Relaxed structures: amorphous Si85Sr15 oxynitride with 26% N

A learned potential made each cell by melting and quenching, and DFT then relaxed it at 0 K.

A cell of the glass, with its volume free (N16O46Si32Sr6), relaxed in r2SCAN+rVV10:
100
Lattice="11.0776 0 0 0 11.0776 0 0 0 11.0776" pbc="T T T"
Si 7.108 1.409 0.043
O 8.314 2.503 0.01
O 5.699 2.256 0.13
Si 9.525 3.578 0.137
N 9.786 7.158 0.131
O 4.924 8.621 0.136
Si 3.556 4.588 0.223
Si 9.831 8.853 0.378
O 8.304 9.3 0.538
Si 3.785 7.626 0.592
O 2.225 8.236 0.587
O 2.074 4.183 0.8
O 8.795 4.892 0.821
Si 1.264 2.755 0.97
N 10.72 3.178 1.254
Si 8.71 6.528 1.278
N 7.052 0.456 1.396
O 4.637 4.142 1.371
O 7.101 6.653 1.437
Si 5.184 2.567 1.621
O 2.267 10.734 1.566
N 10.972 9.116 1.793
Si 1.623 9.257 1.761
O 3.949 1.649 2.031
O 4.121 7.092 2.118
Sr 6.55 9.043 2.143
N 1.357 1.966 2.479
Si 2.644 0.827 2.664
Si 7.532 1.339 2.725
O 6.456 2.708 2.694
Si 10.747 2.356 2.755
O 9.159 7.261 2.751
N 9.367 1.359 2.875
O 2.408 8.815 3.124
Si 10.212 8.456 3.189
Sr 5.951 5.395 3.301
Si 3.51 7.692 3.536
O 2.549 6.481 4.099
O 0.205 7.705 4.107
Si 9.227 0.312 4.236
O 2.843 0.546 4.195
N 7.475 0.531 4.239
O 10.927 3.182 4.175
N 9.415 9.653 4.182
N 4.886 8.048 4.354
O 3.974 4.173 4.71
Si 1.245 6.875 4.951
Sr 2.164 2.544 5.196
N 8.461 3.592 5.194
O 7.246 8.325 5.363
Si 9.929 2.899 5.466
O 0.497 5.548 5.509
N 10.03 1.117 5.58
Si 5.643 8.74 5.636
Si 8.651 9.077 5.654
Si 6.903 0.288 5.819
O 5.622 10.379 5.798
O 6.098 4.41 6.174
Si 4.467 4.489 6.177
O 1.775 7.715 6.245
Si 7.337 3.359 6.34
O 9.754 8.142 6.354
N 8.236 10.474 6.61
N 6.738 1.715 6.708
O 4.159 5.93 6.844
N 10.779 3.484 6.91
Si 0.064 5.121 7.009
Si 9.621 0.34 7.064
O 3.685 3.399 7.184
O 5.261 8.31 7.17
O 9.909 5.97 7.675
O 10.726 10.421 7.687
Si 1.745 7.287 7.794
O 1.338 5.663 7.948
Si 9.862 7.609 7.882
O 7.793 3.491 7.992
Si 4.629 7.022 7.959
O 9.401 1.508 8.199
Si 6.935 2.082 8.364
O 0.843 1.855 8.5
Si 10.518 2.731 8.47
O 3.147 7.538 8.546
N 0.396 8.053 8.555
Si 4.044 2.891 8.697
O 8.555 7.933 8.697
O 5.615 2.883 8.824
O 3.391 1.425 8.888
O 5.701 6.612 9.044
Si 0.332 9.732 8.988
O 1.707 10.552 9.305
Si 1.902 1.082 9.43
Sr 7.842 5.618 9.395
O 7.1 0.891 9.512
Sr 6.714 9.132 9.598
N 10.264 3.821 9.717
O 3.545 3.903 9.844
O 10.511 9.816 10.306
Sr 0.716 5.998 10.538
O 1.717 1.744 10.885
O 3.497 6.158 10.965

A cell of the glass, with its volume free (N16O45Si32Sr5), relaxed in r2SCAN+rVV10:
98
Lattice="10.9582 0 0 0 10.9582 0 0 0 10.9582" pbc="T T T"
O 10.189 3.555 0.143
O 5.423 2.972 0.351
O 6.477 10.778 0.413
O 8.599 5.973 0.657
N 6.902 8.071 0.653
O 3.847 5.024 0.929
O 0.167 1.415 1.027
O 1.787 3.533 0.988
Si 6.883 6.344 0.95
O 3.984 0.764 1.068
Si 3.339 10.224 1.223
Si 0.281 3.025 1.33
O 10.116 10.057 1.301
Si 4.9 1.995 1.55
O 4.601 9.241 1.486
Si 6.202 9.508 1.462
Si 2.946 4.131 1.95
Sr 8.193 3.637 2.041
Si 10.258 0.543 2.085
O 8.724 1.08 2.263
O 1.047 6.606 2.333
O 6.248 1.743 2.383
N 6.527 5.597 2.36
O 3.883 2.873 2.49
Sr 9.928 7.57 2.564
O 2.401 10.204 2.572
N 10.624 3.435 2.764
N 6.82 10.102 2.942
Si 7.33 0.77 3.184
O 0.197 0.408 3.417
O 2.522 4.706 3.394
O 7.532 7.691 3.552
Si 1.512 6.016 3.722
Si 6.37 6.536 3.751
O 4.938 7.356 3.848
Si 1.388 10.336 3.867
O 0.557 8.934 4.103
O 9.095 9.602 4.143
Si 7.479 9.172 4.265
Si 10.541 3.74 4.398
O 8.795 3.729 4.514
N 0.154 5.419 4.649
N 7.535 1.303 4.719
O 2.437 6.974 4.674
Sr 3.293 2.552 5.066
Si 3.931 7.418 5.14
Si 7.508 2.896 5.232
O 6.677 5.903 5.187
Si 10.239 9.013 5.179
O 9.708 7.489 5.341
N 1.978 10.835 5.402
N 5.957 3.519 5.501
N 0.462 2.899 5.559
O 7.023 9.352 5.744
O 3.877 8.895 5.81
Si 10.408 6.181 5.982
Si 5.583 5.081 6.179
O 4.487 6.356 6.206
Si 3.32 10.283 6.437
O 4.304 0.577 6.561
N 10.479 9.785 6.584
O 9.226 5.28 6.652
Sr 8.319 0.082 6.819
O 8.129 2.778 6.836
Si 0.895 10.656 6.842
O 4.07 4.155 6.883
Si 0.636 2.617 7.171
O 0.427 6.685 7.188
Si 9.005 3.94 7.522
O 0.394 1.064 7.552
Sr 5.515 2.231 7.714
O 6.329 5.276 7.732
O 2.139 2.938 7.83
N 2.231 10.055 7.835
N 10.489 3.419 8.198
Si 3.092 4.212 8.151
O 2.246 5.484 8.605
Si 1.009 6.506 8.682
O 7.098 1.028 8.936
N 8.415 4.385 9.114
Si 7.114 5.446 9.091
O 6.257 9.338 9.214
O 1.553 7.868 9.337
O 4.134 3.932 9.398
O 8.052 7.03 9.357
Si 1.791 9.489 9.392
Si 10.089 4.175 9.633
N 10.711 5.796 9.684
O 0.297 10.092 9.773
Si 7.045 10.732 9.846
N 8.512 9.779 9.94
Si 7.377 8.462 10.001
Si 9.476 6.637 10.399
N 6.157 5.519 10.504
Si 10.024 9.635 10.683
O 2.665 9.835 10.749
Si 4.855 4.419 10.775
O 10.06 8.008 10.945

A cell of the glass, with its volume free (N16O46Si32Sr6), relaxed in r2SCAN+rVV10:
100
Lattice="11.2318 0 0 0 11.2318 0 0 0 11.2318" pbc="T T T"
N 6.284 9.489 0.12
O 4.004 7.967 0.152
O 2.212 2.12 0.341
O 3.569 4.398 0.301
O 1.025 9.113 0.395
O 10.25 3.617 0.655
Si 3.362 1.115 0.969
Si 5.171 8.697 1.068
Si 0.826 10.565 1.128
Si 4.016 3.764 1.721
N 4.487 2.055 1.784
O 8.166 4.902 1.805
N 2.376 11.209 1.784
O 5.511 4.429 1.96
Si 9.492 3.926 2.073
O 5.724 7.532 2.099
O 4.488 9.655 2.22
N 10.945 10.848 2.27
O 9.346 2.405 2.664
Sr 0.69 2.146 2.777
N 2.715 3.797 2.806
Si 6.849 4.623 2.847
O 10.586 4.666 3.013
Si 3.302 10.429 2.992
O 6.72 1.121 3.343
Si 5.16 1.607 3.289
O 3.644 6.264 3.408
Si 5.143 6.919 3.509
O 7.454 3.436 3.689
Si 10.213 10.532 3.719
Si 8.213 1.867 3.808
O 8.906 0.28 3.899
N 4.106 0.394 3.932
Si 2.708 5.008 3.898
O 6.36 5.82 3.857
O 2.353 9.527 3.956
O 9.582 9.095 4.145
Sr 6.91 9.917 4.165
O 5.09 2.871 4.319
O 1.309 5.56 4.508
Si 10.874 5.308 4.565
N 5.073 7.895 4.867
O 0.203 10.863 4.88
N 10.04 6.568 5.063
Si 1.531 10.043 5.286
O 8.623 2.172 5.374
O 3.417 4.575 5.432
O 10.806 3.844 5.452
Si 9.403 8.033 5.513
Si 3.982 0.42 5.65
Si 4.404 3.297 5.69
N 7.717 8.083 5.685
Si 6.333 7.343 5.809
O 3.523 1.987 6.131
O 2.575 10.974 6.107
N 5.432 10.978 6.175
Si 9.621 2.999 6.326
O 1.406 8.762 6.277
Sr 3.154 7.013 6.365
O 5.397 3.595 6.917
N 9.994 8.834 6.908
O 5.711 6.402 6.995
O 8.721 4.135 7.083
O 10.45 2.049 7.307
Si 0.227 8.385 7.426
Sr 1.344 3.096 7.45
O 0.771 6.814 7.708
Si 5.726 11.044 7.772
Si 5.562 2.929 8.403
N 5.283 1.278 8.488
Si 8.177 4.463 8.564
Si 6.102 6.458 8.638
O 6.972 10.339 8.625
Sr 9.543 10.841 8.835
O 7.002 3.358 8.933
N 7.646 5.994 8.939
O 0.568 9.18 8.878
O 4.533 10.317 8.895
N 5.56 8.047 9.04
O 2.422 1.106 9.118
N 2.147 4.906 9.147
Si 1.51 6.425 9.132
O 2.764 7.553 9.1
O 4.256 3.259 9.312
Si 3.994 0.622 9.384
O 9.441 4.221 9.604
N 4.772 5.822 9.588
Si 6.053 9.477 9.742
O 0.338 2.628 9.813
Si 3.615 4.619 9.928
Si 4.19 7.404 9.876
Si 1.35 1.507 10.339
O 9.193 1.562 10.265
O 0.451 6.931 10.297
Si 9.996 2.887 10.387
Si 0.136 8.575 10.368
O 9.798 8.779 10.517
O 0.587 0.237 10.947
Sr 9.025 6.531 10.912
O 4.123 0.434 10.958

A cell of the glass, with its volume free (N16O46Si32Sr6), relaxed in r2SCAN+rVV10:
100
Lattice="11.2323 0 0 0 11.2323 0 0 0 11.2323" pbc="T T T"
Si 7.071 3.469 0.188
N 1.177 9.095 0.269
O 6.556 1.971 0.567
O 8.673 3.495 0.614
O 3.45 4.754 0.629
Si 7.329 0.539 0.699
Si 4.887 5.504 0.676
O 2.495 0.089 1.041
O 6.083 4.466 1.018
N 1.11 6.307 0.988
O 8.844 0.913 1.16
N 0.002 2.353 1.192
O 7.561 7.026 1.163
Si 2.069 9.804 1.42
Si 9.612 2.363 1.464
O 3.558 9.072 1.637
O 4.788 6.789 1.673
O 6.852 10.528 1.691
O 9.987 6.904 1.784
Si 0.159 6.276 2.387
Si 8.466 6.843 2.447
Si 4.302 8.044 2.6
O 1.371 10.109 2.906
O 9.325 2.784 3.035
O 8.334 5.326 3.135
N 11.085 4.876 3.24
Sr 1.293 2.683 3.349
O 0.731 7.548 3.301
Si 6.431 10.282 3.277
N 5.602 8.795 3.505
O 5.604 0.377 3.62
Si 9.555 4.32 3.594
N 3.748 2.49 3.726
O 8.489 7.852 3.687
Sr 10.179 9.566 3.733
N 3.47 7.663 4.056
O 7.76 10.362 4.23
Si 4.324 1.037 4.351
Si 1.831 7.65 4.493
Si 1.747 10.566 4.458
O 3.297 10.988 4.461
N 0.636 0.479 4.935
Si 4.848 8.195 4.972
O 9.204 4.219 5.222
O 1.487 9.094 5.24
Si 3.946 3.163 5.258
O 1.55 6.334 5.368
O 5.566 6.862 5.627
O 2.424 3.613 5.696
O 4.781 4.476 5.741
Sr 8.08 6.567 5.664
N 4.677 1.724 5.943
Si 7.936 10.232 5.884
O 9.497 10.134 6.108
O 4.694 9.22 6.209
Si 0.217 1.025 6.441
O 10.14 2.042 6.423
O 10.31 6.994 6.354
Si 0.401 6.127 6.504
O 7.25 8.817 6.547
Si 9.925 3.646 6.569
N 6.702 11.147 6.638
Si 5.057 5.723 6.711
N 0.176 4.445 6.803
Si 5.928 1.379 7.014
O 6.972 2.633 7.138
Si 1.643 3.59 7.119
Si 5.932 9.662 7.223
N 1.405 1.953 7.4
O 3.9 6.43 7.616
N 6.35 5.294 7.746
O 1.245 6.813 7.748
O 8.917 4.119 7.781
O 0.145 11.192 7.781
Sr 10.712 8.818 7.973
Si 7.321 3.865 8.085
O 2.447 4.461 8.241
Si 2.525 6.103 8.475
O 5.487 1.225 8.593
Si 1.079 0.959 8.732
N 5.567 9.667 8.826
Si 6.526 5.746 9.427
O 2.262 0.143 9.475
O 7.61 6.898 9.566
Si 5.643 11.162 9.56
O 0.193 1.772 9.812
N 7.069 4.085 9.799
O 10.933 7.454 9.985
N 2.347 6.568 10.085
O 5.255 6.111 10.407
O 7.082 11.092 10.463
O 4.546 0.22 10.74
O 1.027 4.179 10.662
Sr 9.467 5.838 10.771
Si 2.996 0.654 10.863
Si 1.021 7.575 10.926
O 2.502 2.197 11
Sr 6.351 8.485 11.008
Si 0.887 2.594 11.056
Si 2.048 5.328 11.229

A cell of the glass, with its volume free (N16O45Si32Sr5), relaxed in r2SCAN+rVV10:
98
Lattice="11.1492 0 0 0 11.1492 0 0 0 11.1492" pbc="T T T"
N 0.892 7.026 0.082
O 6.477 0.608 0.209
O 9.435 0.645 0.337
Sr 1.401 4.313 0.326
O 3.536 7.961 0.265
N 6.926 4.735 0.368
Si 10.348 6.913 0.396
O 4.382 5.535 0.709
N 10.037 8.83 0.809
O 7.245 9.322 0.812
O 1.573 9.616 0.957
Si 5.705 4.916 1.495
Si 6.726 10.763 1.526
Si 0.087 9.526 1.716
Si 9.429 0.608 1.963
O 10.08 6.347 1.954
O 2.355 2.583 2.237
Sr 3.083 0.211 2.289
O 9.559 2.217 2.321
O 5.211 3.607 2.344
O 5.336 10.664 2.302
O 10.875 11.014 2.31
O 6.339 5.952 2.628
N 8.039 11.065 2.586
O 0.844 4.593 2.929
O 0.343 8.536 2.968
Si 10.607 5.456 3.156
Sr 8.146 8.487 3.229
Si 1.619 3.201 3.502
O 7.262 2.589 3.606
Si 8.877 2.837 3.639
Si 5.774 3.156 3.805
N 9.381 4.432 3.856
O 0.523 2.168 4.109
Si 6.321 5.895 4.26
N 10.515 6.56 4.481
Si 10.96 8.224 4.476
O 4.929 2.068 4.632
O 5.232 6.942 4.707
O 5.903 4.44 4.781
O 2.986 0.57 4.914
O 9.234 1.851 4.909
N 2.671 3.55 4.893
O 7.759 6.349 4.883
O 2.611 6.357 4.887
Si 9.22 5.632 5.106
N 9.763 9.172 5.095
Sr 7.251 0.208 5.176
N 3.795 8.964 5.227
O 6.617 9.086 5.231
O 1.2 8.58 5.258
Si 10.806 1.782 5.444
Si 3.501 2.133 5.535
Si 2.546 7.836 5.515
Si 5.351 8.258 5.645
Si 2.491 4.992 5.824
O 11.106 0.264 5.911
Si 3.541 10.495 5.897
Si 10.327 10.017 6.439
O 1.05 5.167 6.532
O 5.008 11.054 6.541
O 9.497 5.059 6.565
N 11.07 2.745 6.734
O 3.636 5.315 6.968
Si 10.9 4.329 7.066
O 8.873 10.578 7.109
N 3.508 2.034 7.2
O 5.123 7.605 7.183
O 2.536 7.706 7.266
N 2.832 10.488 7.492
N 0.163 9.481 7.691
Si 4.097 0.592 7.806
Si 3.877 6.718 7.751
Si 1.723 9.248 8.063
Sr 1.025 1.199 8.223
O 10.829 4.573 8.667
Si 8.677 10.899 8.681
O 7.262 0.558 8.762
O 9.902 0.751 9.062
O 4.725 0.566 9.297
N 7.968 5.082 9.303
O 3.826 6.419 9.322
O 2.102 9.003 9.602
Si 9.593 4.557 9.705
O 8.555 9.635 9.653
O 6.191 2.695 9.824
Si 6.186 1.066 9.858
N 8.971 3.013 10.214
Si 7.404 3.69 10.23
Si 10.024 1.708 10.417
O 0.401 2.199 10.485
Si 7.411 6.154 10.536
O 6.028 7.067 10.476
Si 4.46 6.802 10.79
N 8.655 7.195 10.919
O 10.287 5.233 10.99
Si 1.929 8.302 11.08
Si 8.586 8.883 11.092

A cell of the glass, with its volume free (N16O46Si32Sr6), relaxed in r2SCAN+rVV10:
100
Lattice="11.4152 0 0 0 11.4152 0 0 0 11.4152" pbc="T T T"
O 5.798 7.94 0.122
O 1.209 10.348 0.12
O 10.459 8.779 0.153
N 2.394 1.426 0.631
O 8.302 7.346 0.621
O 7.463 4 0.931
O 8.056 10.559 0.948
O 9.713 3.203 1.007
Sr 5.338 11.078 1.099
Si 8.072 2.409 1.182
Si 9.848 7.707 1.217
O 10.627 6.353 1.278
Si 6.841 7.598 1.293
O 4.961 4.154 1.632
O 6.469 1.801 1.926
Si 6.476 4.666 2.009
O 6.399 6.263 2.04
Si 1.824 1.941 2.118
O 2.481 3.511 2.244
O 6.749 8.913 2.274
Si 8.174 9.754 2.41
O 0.257 2.355 2.519
N 8.933 1.626 2.563
Si 10.117 2.867 2.558
N 9.356 8.511 2.673
Si 3.927 3.91 2.87
N 2.229 1.052 3.471
Si 5.91 1.778 3.463
O 6.993 4.14 3.455
O 3.8 5.361 3.512
O 4.969 0.367 3.58
O 0.812 9.071 3.576
O 8.14 10.801 3.619
N 4.537 2.719 3.881
N 9.819 3.851 3.885
Si 8.451 0.931 4.037
O 8.455 6.136 4.12
O 1.427 6.366 4.053
Si 9.131 7.595 4.148
Si 3.663 1.241 4.222
Si 8.352 4.511 4.385
Si 0.684 7.785 4.439
O 7.07 1.597 4.571
Sr 0.485 11.207 4.58
Sr 0.757 3.876 4.697
Si 2.964 6.082 4.662
O 3.637 7.569 4.703
O 10.579 7.407 4.938
O 8.153 8.575 4.96
O 9.493 0.953 5.297
O 3.147 10.082 5.503
Si 3.012 8.508 5.838
O 3.51 1.146 5.861
O 7.794 4.087 5.887
O 0.323 1.99 5.965
N 2.712 5.18 6.038
O 1.414 8.131 5.968
Si 10.308 1.707 6.589
Si 7.947 8.647 6.566
Si 3.183 11.227 6.7
O 6.358 9.005 6.752
O 8.227 7.062 6.962
O 9.593 3.025 7.24
O 3.827 8.186 7.196
O 1.623 11.118 7.228
N 9.142 9.522 7.29
Si 8.029 3.502 7.419
Si 3.402 4.75 7.449
O 5.007 4.677 7.576
Sr 11.018 7.827 7.677
Si 5.044 9.19 7.652
N 10.497 0.552 7.847
N 4.344 10.772 7.805
O 7.339 2.214 8.21
Si 8.299 6.389 8.436
Si 9.613 10.576 8.443
N 7.578 4.836 8.47
Si 0.576 11.404 8.473
O 2.638 4.382 8.76
O 9.816 6.273 8.94
Si 5.906 4.692 8.995
N 11.181 10.026 9.221
N 5.306 9.067 9.31
O 7.478 7.416 9.422
Si 4.775 10.788 9.487
O 1.495 0.733 9.59
O 5.339 6.133 9.666
O 8.529 10.795 9.651
Si 6.628 1.955 9.774
Si 5.954 7.639 9.945
N 5.71 3.373 9.987
N 5.76 0.54 10.056
O 3.528 10.749 10.595
Sr 3.429 3.511 10.883
Si 2.152 0.161 11.009
Si 11.139 10.096 10.964
Si 8.674 0.094 11.112
N 7.955 1.638 11.053
Sr 9.455 5.08 11.059
O 10.282 0.012 11.412
